Relaxed crystal structures

LuAl3C3 (P63/mmc), relaxed in r2SCANh:
{"group": "P6_3/mmc", "cell": {"a": 3.385, "c": 17.033}, "sites": [["Lu", "2a", 0, 0, 0], ["Al", "2c", "1/3", "2/3", 0.25], ["Al", "4f", "1/3", "2/3", 0.6324], ["C", "2d", "1/3", "2/3", 0.75], ["C", "4f", "1/3", "2/3", 0.0908]]}
